Relaxed crystal structures

Na2SrCl4 (Cmcm), relaxed in r2SCAN:
{"group": "Cmcm", "cell": {"a": 4.008, "b": 13.043, "c": 13.314}, "sites": [["Na", "8f", 0, 0.3709, 0.0632], ["Sr", "4c", 0, 0.1171, 0.25], ["Cl", "4a", 0, 0, 0], ["Cl", "4c", 0, 0.4581, 0.25], ["Cl", "8f", 0, 0.2775, 0.6206]]}

CaTa2N4 (Cmcm), relaxed in r2SCAN:
{"group": "Cmcm", "cell": {"a": 3.086, "b": 10.281, "c": 10.485}, "sites": [["Ca", "4c", 0, 0.1107, 0.25], ["Ta", "8f", 0, 0.366, 0.0762], ["N", "4a", 0, 0, 0], ["N", "4c", 0, 0.4381, 0.25], ["N", "8f", 0, 0.258, 0.6088]]}

CaTa2N4 (Ama2), relaxed in r2SCAN:
{"group": "Ama2", "cell": {"a": 10.462, "b": 10.322, "c": 3.113}, "sites": [["Ca", "4b", 0.25, 0.1086, 0.027], ["Ta", "8c", 0.0761, 0.3646, -0.0161], ["N", "4a", 0, 0, 0.0573], ["N", "4b", 0.25, 0.4366, 0.0234], ["N", "8c", 0.6087, 0.2594, 0.0243]]}

CaTa2N4 (Ama2), relaxed in r2SCANh:
{"group": "Ama2", "cell": {"a": 10.443, "b": 10.312, "c": 3.112}, "sites": [["Ca", "4b", 0.25, 0.1083, 0.027], ["Ta", "8c", 0.0762, 0.3644, -0.0188], ["N", "4a", 0, 0, 0.0595], ["N", "4b", 0.25, 0.4362, 0.0233], ["N", "8c", 0.6084, 0.2594, 0.024]]}
